Relaxed crystal structures

Li2NiP2 (P4/mbm), relaxed in r2SCAN:
{"group": "P4/mbm", "cell": {"a": 5.691, "c": 4.137}, "sites": [["Ni", "2a", 0, 0, 0], ["P", "4g", 0.1385, 0.6385, 0], ["Li", "4h", 0.3272, 0.8272, 0.5]]}

Li2RuP2 (P4/mbm), relaxed in r2SCAN:
{"group": "P4/mbm", "cell": {"a": 5.938, "c": 3.922}, "sites": [["Ru", "2a", 0, 0, 0], ["P", "4g", 0.1308, 0.6308, 0], ["Li", "4h", 0.3218, 0.8218, 0.5]]}
